Relaxed structures: Cu(111) on Ga2O3(11−20) (corundum structure)

The metal film is strained to fit the substrate, and the learned potential PET-MAD placed it. DFT then relaxed the substrate's upper half and the film's two nearest planes, with the rest of the film rigid.

The interface (56 Cu, 32 Ga and 48 O atoms), relaxed in r2SCAN+rVV10:
136
Lattice="-6.8012 5.2896 0 -7.7524 -5.2896 0 0 0 28.3416" pbc="T T F"
O -7.274 -1.722 5.5
O -9.963 0.122 5.503
O -2.686 0.122 5.503
O -6.798 3.568 5.5
O -4.638 -2.638 5.604
O -4.162 2.652 5.604
Ga -11.469 -0.894 6.149
Ga -4.193 -0.894 6.149
Ga -8.388 -0.619 6.34
Ga -1.111 -0.619 6.34
Ga -6.481 -3.131 6.355
Ga -6.005 2.159 6.355
Ga -9.946 1.766 6.456
Ga -2.669 1.766 6.456
O -8.414 -3.926 6.819
O -7.938 1.364 6.819
O -12.593 0.319 6.999
O -5.316 0.319 6.999
O -10.149 -1.77 7.215
O -2.872 -1.77 7.215
O -5.823 -2.584 8.026
O -5.347 2.706 8.026
O -8.029 -0.769 8.223
O -10.162 0.899 8.183
O -2.886 0.899 8.183
O -7.554 4.521 8.223
Ga -8.69 -4.136 8.789
Ga -8.215 1.153 8.789
Ga -6.316 -1.081 8.942
Ga -11.911 1.17 8.854
Ga -4.634 1.17 8.854
Ga -5.84 4.209 8.942
Ga -9.929 -1.094 8.963
Ga -2.652 -1.094 8.963
O -6.966 -4.487 9.644
O -11.702 -0.803 9.644
O -4.425 -0.803 9.644
O -6.49 0.803 9.644
O -9.334 -2.645 9.865
O -8.858 2.645 9.865
O -9.115 -0.005 10.448
O -1.835 -0.007 10.447
O -6.721 -1.867 10.667
O -11.479 1.841 10.659
O -4.199 1.838 10.666
O -6.245 3.412 10.667
Ga -6.521 -3.769 11.444
Ga -12.121 -1.546 11.359
Ga -8.437 -1.517 11.416
Ga -4.855 -1.54 11.372
Ga -9.74 1.518 11.396
Ga -2.451 1.522 11.389
Ga -7.964 3.762 11.409
Ga -6.046 1.516 11.454
O -8.303 -3.428 12.115
O -3.124 -1.852 12.105
O -10.4 -1.85 12.119
O -7.825 1.855 12.128
O -12.783 -0.052 12.266
O -5.503 -0.044 12.302
O -5.715 -2.656 13.061
O -5.237 2.622 13.084
O -8.112 -0.805 13.155
O -7.646 4.467 13.154
O -10.084 0.872 13.264
O -2.796 0.867 13.27
Ga -10.042 -1.067 13.8
Ga -2.76 -1.09 13.787
Ga -6.255 -0.928 13.817
Ga -5.785 4.366 13.777
Ga -8.735 -3.957 13.863
Ga -8.264 1.305 13.87
Ga -11.725 1.427 14.394
Ga -4.374 1.439 14.393
O -11.736 -0.616 14.597
O -4.431 -0.643 14.615
O -7.222 -4.594 14.713
O -6.814 0.648 14.835
O -9.401 -2.495 14.857
O -8.934 2.779 14.863
Cu -10.131 1.833 16.506
Cu -7.583 -4.98 16.645
Cu -5.798 -3.093 16.615
Cu -8.403 -2.655 16.645
Cu -10.956 -2.408 16.587
Cu -4.173 -1.155 16.6
Cu -11.739 -0.117 16.648
Cu -8.298 3.675 16.592
Cu -6.689 -0.859 16.682
Cu -2.366 0.636 16.749
Cu -7.417 1.405 16.706
Cu -5.762 3.337 16.699
Cu -9.209 -0.382 16.787
Cu -4.87 1.151 16.759
Cu -8.732 2.238 18.636
Cu -8.747 -4.141 18.7
Cu -4.47 -2.624 18.67
Cu -7.038 -2.285 18.663
Cu -9.634 -1.891 18.69
Cu -12.147 -1.514 18.687
Cu -2.764 -0.792 18.671
Cu -5.305 -0.364 18.696
Cu -7.854 -0.004 18.747
Cu -10.461 0.406 18.699
Cu -13 0.74 18.679
Cu -6.153 1.902 18.744
Cu -7.008 4.162 18.66
Cu -3.55 1.515 18.755
Cu -7.408 -3.706 20.743
Cu -9.973 -3.329 20.743
Cu -5.678 -1.817 20.743
Cu -8.243 -1.439 20.743
Cu -10.808 -1.062 20.743
Cu -13.373 -0.684 20.743
Cu -1.384 -0.306 20.743
Cu -3.949 0.072 20.743
Cu -6.514 0.45 20.743
Cu -9.079 0.828 20.743
Cu -11.644 1.206 20.743
Cu -4.785 2.339 20.743
Cu -7.35 2.717 20.743
Cu -9.915 3.095 20.743
Cu -7.705 -5.092 22.799
Cu -5.976 -3.203 22.799
Cu -8.541 -2.825 22.799
Cu -11.106 -2.447 22.799
Cu -4.247 -1.313 22.799
Cu -6.812 -0.936 22.799
Cu -9.377 -0.558 22.799
Cu -11.942 -0.18 22.799
Cu -2.518 0.576 22.799
Cu -5.083 0.954 22.799
Cu -7.648 1.331 22.799
Cu -10.213 1.709 22.799
Cu -5.918 3.221 22.799
Cu -8.483 3.598 22.799

The substrate's slab alone (32 Ga and 48 O atoms), relaxed in r2SCAN+rVV10:
80
Lattice="-6.8012 5.2896 0 -7.7524 -5.2896 0 0 0 28.3416" pbc="T T F"
O -7.274 -1.722 5.5
O -9.963 0.122 5.503
O -2.686 0.122 5.503
O -6.798 3.568 5.5
O -4.638 -2.638 5.604
O -4.162 2.652 5.604
Ga -11.469 -0.894 6.149
Ga -4.193 -0.894 6.149
Ga -8.388 -0.619 6.34
Ga -1.111 -0.619 6.34
Ga -6.481 -3.131 6.355
Ga -6.005 2.159 6.355
Ga -9.946 1.766 6.456
Ga -2.669 1.766 6.456
O -8.414 -3.926 6.819
O -7.938 1.364 6.819
O -12.593 0.319 6.999
O -5.316 0.319 6.999
O -10.149 -1.77 7.215
O -2.872 -1.77 7.215
O -5.823 -2.584 8.026
O -5.347 2.706 8.026
O -8.029 -0.769 8.223
O -10.162 0.899 8.183
O -2.886 0.899 8.183
O -7.554 4.521 8.223
Ga -8.69 -4.136 8.789
Ga -8.215 1.153 8.789
Ga -6.316 -1.081 8.942
Ga -11.911 1.17 8.854
Ga -4.634 1.17 8.854
Ga -5.84 4.209 8.942
Ga -9.929 -1.094 8.963
Ga -2.652 -1.094 8.963
O -6.966 -4.487 9.644
O -11.702 -0.803 9.644
O -4.425 -0.803 9.644
O -6.49 0.803 9.644
O -9.334 -2.645 9.865
O -8.858 2.645 9.865
O -1.828 -0.007 10.45
O -9.105 -0.008 10.45
O -6.724 -1.823 10.694
O -11.483 1.854 10.653
O -4.207 1.853 10.654
O -6.247 3.469 10.696
Ga -6.568 -3.731 11.365
Ga -12.089 -1.542 11.374
Ga -4.815 -1.542 11.375
Ga -9.719 1.511 11.418
Ga -2.445 1.507 11.421
Ga -6.095 1.56 11.363
Ga -8.467 -1.501 11.471
Ga -7.99 3.794 11.475
O -8.286 -3.43 12.118
O -10.373 -1.865 12.12
O -3.096 -1.859 12.119
O -7.81 1.866 12.12
O -12.725 0.014 12.279
O -5.456 0.014 12.278
O -5.683 -2.626 13.037
O -5.209 2.663 13.041
O -8.097 -0.807 13.242
O -10.092 0.807 13.197
O -2.825 0.799 13.197
O -7.614 4.494 13.244
Ga -6.27 -0.984 13.845
Ga -11.902 1.017 13.829
Ga -4.638 1.016 13.829
Ga -5.783 4.306 13.846
Ga -8.622 -3.995 13.919
Ga -10.042 -1.301 13.93
Ga -2.778 -1.288 13.928
Ga -8.157 1.31 13.922
O -6.967 -4.548 14.608
O -11.678 -0.705 14.614
O -4.418 -0.704 14.617
O -6.506 0.745 14.605
O -9.356 -2.665 14.891
O -8.887 2.645 14.892

The substrate's slab alone (32 Ga and 48 O atoms), relaxed in r2SCAN+rVV10:
80
Lattice="-6.8012 5.2896 0 -7.7524 -5.2896 0 0 0 28.3416" pbc="T T F"
O -7.274 -1.722 5.5
O -9.963 0.122 5.503
O -2.686 0.122 5.503
O -6.798 3.568 5.5
O -4.638 -2.638 5.604
O -4.162 2.652 5.604
Ga -11.469 -0.894 6.149
Ga -4.193 -0.894 6.149
Ga -8.388 -0.619 6.34
Ga -1.111 -0.619 6.34
Ga -6.481 -3.131 6.355
Ga -6.005 2.159 6.355
Ga -9.946 1.766 6.456
Ga -2.669 1.766 6.456
O -8.414 -3.926 6.819
O -7.938 1.364 6.819
O -12.593 0.319 6.999
O -5.316 0.319 6.999
O -10.149 -1.77 7.215
O -2.872 -1.77 7.215
O -5.823 -2.584 8.026
O -5.347 2.706 8.026
O -8.029 -0.769 8.223
O -10.162 0.899 8.183
O -2.886 0.899 8.183
O -7.554 4.521 8.223
Ga -8.69 -4.136 8.789
Ga -8.215 1.153 8.789
Ga -6.316 -1.081 8.942
Ga -11.911 1.17 8.854
Ga -4.634 1.17 8.854
Ga -5.84 4.209 8.942
Ga -9.929 -1.094 8.963
Ga -2.652 -1.094 8.963
O -6.966 -4.487 9.644
O -11.702 -0.803 9.644
O -4.425 -0.803 9.644
O -6.49 0.803 9.644
O -9.334 -2.645 9.865
O -8.858 2.645 9.865
O -9.067 -0.017 10.443
O -1.79 -0.017 10.443
O -6.718 -1.813 10.724
O -11.492 1.889 10.677
O -4.215 1.889 10.677
O -6.243 3.476 10.724
Ga -6.567 -3.72 11.337
Ga -9.694 1.553 11.321
Ga -6.092 1.569 11.337
Ga -2.417 1.553 11.321
Ga -12.147 -1.456 11.448
Ga -4.87 -1.456 11.448
Ga -8.453 -1.479 11.536
Ga -7.977 3.81 11.536
O -8.277 -3.408 12.066
O -10.4 -1.733 12.11
O -3.123 -1.733 12.11
O -7.801 1.882 12.066
O -12.845 0.091 12.275
O -5.568 0.091 12.275
O -9.921 0.888 13.072
O -2.644 0.888 13.072
O -5.542 -2.284 13.341
O -5.066 3.005 13.341
O -8.183 -1.273 13.488
O -7.707 4.016 13.488
Ga -10.18 -0.864 13.845
Ga -2.903 -0.864 13.845
Ga -8.618 -3.248 13.957
Ga -13.488 -0.466 13.956
Ga -6.212 -0.466 13.956
Ga -8.143 2.042 13.957
Ga -11.222 1.772 14.155
Ga -3.946 1.772 14.155
O -11.661 0.03 14.709
O -4.384 0.03 14.709
O -7.508 -4.357 14.795
O -10.19 -2.512 14.797
O -7.032 0.933 14.795
O -9.715 2.778 14.797

The strained film alone (56 Cu atoms), relaxed in r2SCAN+rVV10:
56
Lattice="-6.8012 5.2896 0 -7.7524 -5.2896 0 0 0 28.3416" pbc="T T F"
Cu -9.153 -4.192 17.031
Cu -4.859 -2.681 17.031
Cu -7.424 -2.303 17.031
Cu -9.989 -1.925 17.031
Cu -12.553 -1.547 17.031
Cu -3.13 -0.791 17.031
Cu -5.694 -0.414 17.031
Cu -8.259 -0.036 17.031
Cu -10.824 0.342 17.031
Cu -13.389 0.72 17.031
Cu -3.965 1.476 17.031
Cu -6.53 1.853 17.031
Cu -9.095 2.231 17.031
Cu -7.366 4.12 17.031
Cu -7.793 -3.733 19.066
Cu -3.499 -2.222 19.066
Cu -6.064 -1.844 19.066
Cu -8.629 -1.466 19.066
Cu -11.194 -1.088 19.066
Cu -1.77 -0.332 19.066
Cu -4.335 0.045 19.066
Cu -6.899 0.423 19.066
Cu -9.464 0.801 19.066
Cu -12.029 1.179 19.066
Cu -2.605 1.935 19.066
Cu -5.17 2.312 19.066
Cu -7.735 2.69 19.066
Cu -6.006 4.579 19.066
Cu -6.43 -3.271 21.113
Cu -8.995 -2.893 21.113
Cu -4.701 -1.382 21.113
Cu -7.266 -1.004 21.113
Cu -9.831 -0.626 21.113
Cu -12.395 -0.249 21.113
Cu -0.407 0.129 21.113
Cu -2.972 0.507 21.113
Cu -5.537 0.885 21.113
Cu -8.101 1.263 21.113
Cu -10.666 1.641 21.113
Cu -3.807 2.774 21.113
Cu -6.372 3.152 21.113
Cu -8.937 3.53 21.113
Cu -4.999 -2.767 23.169
Cu -7.564 -2.39 23.169
Cu -10.128 -2.012 23.169
Cu -3.269 -0.878 23.169
Cu -5.834 -0.5 23.169
Cu -8.399 -0.123 23.169
Cu -10.964 0.255 23.169
Cu -13.529 0.633 23.169
Cu -1.54 1.011 23.169
Cu -4.105 1.389 23.169
Cu -6.67 1.767 23.169
Cu -9.235 2.144 23.169
Cu -4.941 3.656 23.169
Cu -7.506 4.034 23.169
